Relaxed structures: CaYPd6

One point defect at a time was put into CaYPd6: Ca vacancy; Y-on-Pd antisite (next to 4 Ca and 8 Pd). The perfect cell has 32 atoms. Its lattice was held, and the atoms relaxed.

A neutral Ca vacancy in CaYPd6 (P4/mmm), 32-atom cell, relaxed in r2SCAN:
{"group": "I4/mmm", "cell": {"a": 8.183, "c": 16.406}, "sites": [["Ca", "2b", 0, 0, 0.5], ["Ca", "4c", 0, 0.5, 0], ["Pd", "8f", 0.25, 0.25, 0.25], ["Pd", "8h", 0.2404, 0.2404, 0], ["Pd", "16n", 0, 0.243, 0.1233], ["Pd", "16n", 0, 0.2504, 0.3743], ["Y", "4d", 0, 0.5, 0.25], ["Y", "4e", 0, 0, 0.2503]]}

A neutral Ca vacancy in CaYPd6 (P4/mmm), 32-atom cell, relaxed in PBEsol:
{"group": "I4/mmm", "cell": {"a": 8.099, "c": 16.253}, "sites": [["Ca", "2b", 0, 0, 0.5], ["Ca", "4c", 0, 0.5, 0], ["Pd", "8f", 0.25, 0.25, 0.25], ["Pd", "8h", 0.2395, 0.2395, 0], ["Pd", "16n", 0, 0.2421, 0.1226], ["Pd", "16n", 0, 0.2506, 0.3747], ["Y", "4d", 0, 0.5, 0.25], ["Y", "4e", 0, 0, 0.2506]]}

A neutral Y-on-Pd antisite (next to 4 Ca and 8 Pd) in CaYPd6 (P4/mmm), 32-atom cell, relaxed in r2SCAN:
{"group": "I4/mmm", "cell": {"a": 8.183, "c": 16.406}, "sites": [["Ca", "8h", 0.2307, 0.2307, 0], ["Pd", "2a", 0, 0, 0], ["Pd", "4c", 0, 0.5, 0], ["Pd", "4d", 0, 0.5, 0.25], ["Pd", "4e", 0, 0, 0.2569], ["Pd", "16n", 0, 0.2481, 0.1294], ["Pd", "16n", 0, 0.2561, 0.3783], ["Y", "2b", 0, 0, 0.5], ["Y", "8f", 0.25, 0.25, 0.25]]}

A neutral Y-on-Pd antisite (next to 4 Ca and 8 Pd) in CaYPd6 (P4/mmm), 32-atom cell, relaxed in PBEsol:
{"group": "I4/mmm", "cell": {"a": 8.099, "c": 16.253}, "sites": [["Ca", "8h", 0.2316, 0.2316, 0], ["Pd", "2a", 0, 0, 0], ["Pd", "4c", 0, 0.5, 0], ["Pd", "4d", 0, 0.5, 0.25], ["Pd", "4e", 0, 0, 0.2563], ["Pd", "16n", 0, 0.2483, 0.1289], ["Pd", "16n", 0, 0.2559, 0.3778], ["Y", "2b", 0, 0, 0.5], ["Y", "8f", 0.25, 0.25, 0.25]]}
